Relaxed surfaces of CeFe2P2 (I4/mmm)

Miller indices refer to the conventional cell with roughly a = 3.8 Å, c = 9.8 Å. A slab's termination, or an adsorbate's site, needn't be the most stable one. Unless it was free, the lattice is the bulk crystal's, which may come from another functional.

A (001) slab (2 Ce, 4 Fe and 4 P atoms), relaxed in RPBE with the first 6 atoms held:
10
Lattice="3.8286 0 0 0 3.8286 0 0 0 24.4457" pbc="T T F"
P 0 0 6.603
Fe 1.914 0 7.688
Fe 0 1.914 7.688
P 1.914 1.914 8.755
Ce 0 0 10.234
P 1.914 1.914 11.712
Fe 1.914 0 12.849
Fe 0 1.914 12.849
P 0 0 14.019
Ce 1.914 1.914 15.125

A (001) slab with H added as an adsorbate (4 Ce, 8 Fe, 1 H and 8 P atoms), relaxed in RPBE with the first 12 atoms held:
21
Lattice="3.8286 3.8286 0 -3.8286 3.8286 0 0 0 24.4457" pbc="T T F"
P 0 0 6.603
P 0 3.829 6.603
Fe 0 1.914 7.688
Fe -1.914 3.829 7.688
Fe 1.914 3.829 7.688
Fe 0 5.743 7.688
P -1.914 1.914 8.755
P 1.914 1.914 8.755
Ce 0 0 10.234
Ce 0 3.829 10.234
P -1.914 1.914 11.712
P 1.914 1.914 11.712
Fe 0 1.914 12.833
Fe 1.914 3.829 12.787
Fe 0 5.743 12.833
Fe -1.914 3.829 12.875
P 0.052 3.829 14.009
P 3.777 3.829 14.009
Ce -1.914 2.005 15.155
Ce -1.914 5.652 15.155
H -1.913 3.829 16.628

A (001) slab with H added as an adsorbate (4 Ce, 8 Fe, 1 H and 8 P atoms), relaxed in RPBE with the first 12 atoms held:
21
Lattice="3.8286 3.8286 0 -3.8286 3.8286 0 0 0 24.4457" pbc="T T F"
P 0 0 6.603
P 0 3.829 6.603
Fe 0 1.914 7.688
Fe -1.914 3.829 7.688
Fe 1.914 3.829 7.688
Fe 0 5.743 7.688
P -1.914 1.914 8.755
P 1.914 1.914 8.755
Ce 0 0 10.234
Ce 0 3.829 10.234
P -1.914 1.914 11.712
P 1.914 1.914 11.712
Fe 0.003 1.921 12.816
Fe 1.907 3.826 12.816
Fe -1.908 3.83 12.85
Fe -0.002 5.737 12.85
P -0.022 0.022 13.987
P 0.019 3.81 14.025
Ce -1.954 1.954 15.16
Ce -1.887 5.715 15.161
H -2.989 2.989 16.887

A (001) slab with N added as an adsorbate (4 Ce, 8 Fe, 1 N and 8 P atoms), relaxed in RPBE with the first 12 atoms held:
21
Lattice="3.8286 3.8286 0 -3.8286 3.8286 0 0 0 24.4457" pbc="T T F"
P 0 0 6.603
P 0 3.829 6.603
Fe 0 1.914 7.688
Fe -1.914 3.829 7.688
Fe 1.914 3.829 7.688
Fe 0 5.743 7.688
P -1.914 1.914 8.755
P 1.914 1.914 8.755
Ce 0 0 10.234
Ce 0 3.829 10.234
P -1.914 1.914 11.712
P 1.914 1.914 11.712
Fe 0 1.924 12.828
Fe -1.905 3.829 12.828
Fe 1.905 3.829 12.828
Fe 0 5.733 12.828
P 0 0 13.95
P 0 3.829 14.036
Ce -1.914 1.914 15.169
Ce 1.914 1.914 15.169
N 0 0 15.667
